Relaxed structures: CaAgF4

In CaAgF4, every F atom was replaced by Cl or Br. Each began in the structure of CaAgF4, and the atoms and the lattice relaxed within its symmetry.

CaAgF4 (I4/mcm), relaxed in PBEsol (GPAW):
{"group": "I4/mcm", "cell": {"a": 5.506, "c": 10.81}, "sites": [["Ag", "4d", 0, 0.5, 0], ["Ca", "4a", 0, 0, 0.25], ["F", "16l", 0.1919, 0.3081, 0.3643]]}

CaAgF4 (I4/mcm), relaxed in optB88-vdW (SIESTA):
{"group": "I4/mcm", "cell": {"a": 5.544, "c": 10.969}, "sites": [["Ag", "4d", 0, 0.5, 0], ["Ca", "4a", 0, 0, 0.25], ["F", "16l", 0.1975, 0.3025, 0.3649]]}

CaAgCl4 (I4/mcm), relaxed in PBEsol (GPAW):
{"group": "I4/mcm", "cell": {"a": 6.721, "c": 12.49}, "sites": [["Ag", "4d", 0, 0.5, 0], ["Ca", "4a", 0, 0, 0.25], ["Cl", "16l", 0.1833, 0.3167, 0.3644]]}

CaAgCl4 (I4/mcm), relaxed in optB88-vdW (SIESTA):
{"group": "I4/mcm", "cell": {"a": 6.772, "c": 12.816}, "sites": [["Ag", "4d", 0, 0.5, 0], ["Ca", "4a", 0, 0, 0.25], ["Cl", "16l", 0.1894, 0.3106, 0.3651]]}

CaAgBr4 (I4/mcm), relaxed in PBEsol (GPAW):
{"group": "I4/mcm", "cell": {"a": 7.15, "c": 13.109}, "sites": [["Ag", "4d", 0, 0.5, 0], ["Br", "16l", 0.1839, 0.3161, 0.3638], ["Ca", "4a", 0, 0, 0.25]]}

CaAgBr4 (I4/mcm), relaxed in optB88-vdW (SIESTA):
{"group": "I4/mcm", "cell": {"a": 7.202, "c": 13.483}, "sites": [["Ag", "4d", 0, 0.5, 0], ["Br", "16l", 0.1899, 0.3101, 0.3653], ["Ca", "4a", 0, 0, 0.25]]}
